Relaxed crystal structures

Cs3GaSb2 (Immm), relaxed in r2SCAN:
{"group": "Immm", "cell": {"a": 17.49, "b": 10.992, "c": 6.276}, "sites": [["Cs", "8n", 0.3555, 0.3046, 0], ["Cs", "4f", 0.1287, 0.5, 0], ["Ga", "4e", 0.0938, 0, 0], ["Sb", "4e", 0.2396, 0, 0], ["Sb", "4g", 0, 0.19, 0]]}

Cs3InSb2 (C2/m), relaxed in r2SCAN:
{"group": "I2/m", "cell": {"a": 17.919, "b": 6.549, "c": 10.691, "beta": 97.51}, "sites": [["Cs", "4i", 0.1624, 0.5, 0.2042], ["Cs", "4i", 0.1167, 0.5, 0.7867], ["Cs", "4i", 0.3568, 0.5, 0.9313], ["In", "4i", 0.0939, 0, 0.9897], ["Sb", "4i", 0.2405, 0, 0.9532], ["Sb", "4i", 0.0256, 0, 0.2136]]}

Cs3TlSb2 (C2/m), relaxed in r2SCAN:
{"group": "I2/m", "cell": {"a": 18.189, "b": 6.525, "c": 10.754, "beta": 97.6}, "sites": [["Cs", "4i", 0.1587, 0.5, 0.2063], ["Cs", "4i", 0.12, 0.5, 0.7919], ["Cs", "4i", 0.3587, 0.5, 0.9322], ["Tl", "4i", 0.0972, 0, 0.9936], ["Sb", "4i", 0.2439, 0, 0.9539], ["Sb", "4i", 0.0231, 0, 0.2143]]}

Cs6TlGaSb4 (P21/m), relaxed in r2SCAN:
{"group": "P2_1/m", "cell": {"a": 17.796, "b": 6.51, "c": 10.612, "beta": 97.48}, "sites": [["Cs", "2e", 0.407, 0.75, 0.4563], ["Cs", "2e", 0.0846, 0.75, 0.0546], ["Cs", "2e", 0.3644, 0.75, 0.0432], ["Cs", "2e", 0.1309, 0.75, 0.4621], ["Cs", "2e", 0.6126, 0.75, 0.1787], ["Cs", "2e", 0.8963, 0.75, 0.3137], ["Tl", "2e", 0.3467, 0.25, 0.2457], ["Ga", "2e", 0.1559, 0.25, 0.2655], ["Sb", "2e", 0.4956, 0.25, 0.2015], ["Sb", "2e", 0.0162, 0.25, 0.2939], ["Sb", "2e", 0.2663, 0.25, 0.4627], ["Sb", "2e", 0.2175, 0.25, 0.0499]]}

Cs6CdGeSb4 (P21/m), relaxed in r2SCAN:
{"group": "P2_1/m", "cell": {"a": 17.579, "b": 6.491, "c": 10.619, "beta": 98.13}, "sites": [["Cs", "2e", 0.4139, 0.75, 0.4509], ["Cs", "2e", 0.0797, 0.75, 0.0582], ["Cs", "2e", 0.3699, 0.75, 0.0507], ["Cs", "2e", 0.1375, 0.75, 0.4675], ["Cs", "2e", 0.6116, 0.75, 0.1709], ["Cs", "2e", 0.8955, 0.75, 0.3096], ["Cd", "2e", 0.3488, 0.25, 0.2459], ["Ge", "2e", 0.1589, 0.25, 0.2692], ["Sb", "2e", 0.4963, 0.25, 0.2035], ["Sb", "2e", 0.0178, 0.25, 0.2989], ["Sb", "2e", 0.2666, 0.25, 0.4624], ["Sb", "2e", 0.2109, 0.25, 0.0537]]}

Cs6InGaSb4 (P21/m), relaxed in r2SCAN:
{"group": "P2_1/m", "cell": {"a": 17.642, "b": 6.52, "c": 10.592, "beta": 97.4}, "sites": [["Cs", "2e", 0.4106, 0.75, 0.4541], ["Cs", "2e", 0.0837, 0.75, 0.0546], ["Cs", "2e", 0.3633, 0.75, 0.0378], ["Cs", "2e", 0.1331, 0.75, 0.4617], ["Cs", "2e", 0.61, 0.75, 0.18], ["Cs", "2e", 0.8956, 0.75, 0.3163], ["In", "2e", 0.3431, 0.25, 0.2415], ["Ga", "2e", 0.1563, 0.25, 0.2652], ["Sb", "2e", 0.4914, 0.25, 0.2022], ["Sb", "2e", 0.0157, 0.25, 0.2949], ["Sb", "2e", 0.2691, 0.25, 0.4609], ["Sb", "2e", 0.2174, 0.25, 0.0476]]}

Cs6TlGaSb4 (Cm), relaxed in r2SCAN:
{"group": "Im", "cell": {"a": 17.824, "b": 6.51, "c": 10.609, "beta": 97.63}, "sites": [["Cs", "2a", 0.157, 0.5, 0.2063], ["Cs", "2a", 0.8337, 0.5, 0.805], ["Cs", "2a", 0.1144, 0.5, 0.7891], ["Cs", "2a", 0.8811, 0.5, 0.2091], ["Cs", "2a", 0.3559, 0.5, 0.9377], ["Cs", "2a", 0.6411, 0.5, 0.0708], ["Tl", "2a", 0.093, 0, 0.9963], ["Ga", "2a", 0.9029, 0, 0.0172], ["Sb", "2a", 0.2413, 0, 0.9534], ["Sb", "2a", 0.763, 0, 0.046], ["Sb", "2a", 0.0143, 0, 0.2145], ["Sb", "2a", 0.9643, 0, 0.8014]]}

Cs6TlGaSb4 (P-1), relaxed in r2SCAN:
{"group": "P-1", "cell": {"a": 10.287, "b": 13.023, "c": 10.604, "alpha": 89.93, "beta": 66.19, "gamma": 71.52}, "sites": [["Cs", "2i", 0.3229, 0.9172, 0.0376], ["Cs", "2i", 0.3244, 0.4211, 0.039], ["Cs", "2i", 0.2275, 0.9419, 0.6774], ["Cs", "2i", 0.2392, 0.4413, 0.6705], ["Cs", "2i", 0.7179, 0.8173, 0.5699], ["Cs", "2i", 0.7135, 0.3248, 0.5799], ["Tl", "2i", 0.1952, 0.2024, 0.8973], ["Ga", "2i", 0.8143, 0.2978, 0.1079], ["Sb", "2i", 0.493, 0.1257, 0.7064], ["Sb", "2i", 0.5347, 0.3658, 0.2767], ["Sb", "2i", 0.0351, 0.2438, 0.1947], ["Sb", "2i", 0.9374, 0.2668, 0.8305]]}

Cs6TlGaSb4 (I222), relaxed in r2SCAN:
{"group": "I222", "cell": {"a": 9.143, "b": 16.156, "c": 7.717}, "sites": [["Cs", "2a", 0, 0, 0], ["Cs", "2c", 0, 0, 0.5], ["Cs", "8k", 0.2068, 0.3297, 0.7507], ["Tl", "2b", 0.5, 0, 0], ["Ga", "2d", 0, 0.5, 0], ["Sb", "8k", 0.174, 0.5898, 0.7668]]}

Cs4BiSb3 (P21), relaxed in r2SCAN:
{"group": "P2_1", "cell": {"a": 7.533, "b": 13.471, "c": 7.757, "beta": 90.09}, "sites": [["Cs", "2a", 0.9264, 0.0323, 0.1669], ["Cs", "2a", 0.4236, 0.4647, 0.3413], ["Cs", "2a", 0.6583, 0.3316, 0.8994], ["Cs", "2a", 0.1594, 0.1679, 0.6098], ["Sb", "2a", 0.1559, 0.2816, 0.0682], ["Sb", "2a", 0.667, 0.22, 0.439], ["Bi", "2a", 0.4259, 0.1329, 0.1774], ["Sb", "2a", 0.9254, 0.3632, 0.3257]]}

Cs4BiSb3 (P-1), relaxed in r2SCAN:
{"group": "P-1", "cell": {"a": 7.78, "b": 7.498, "c": 14.546, "alpha": 89.73, "beta": 113.03, "gamma": 91.55}, "sites": [["Cs", "2i", 0.218, 0.3989, 0.3359], ["Cs", "2i", 0.805, 0.9168, 0.1721], ["Cs", "2i", 0.2589, 0.6682, 0.0308], ["Cs", "2i", 0.7554, 0.1783, 0.47], ["Sb", "2i", 0.344, 0.8995, 0.2837], ["Sb", "2i", 0.6726, 0.4207, 0.2211], ["Sb", "2i", 0.6616, 0.6778, 0.3652], ["Bi", "2i", 0.3466, 0.1711, 0.1339]]}
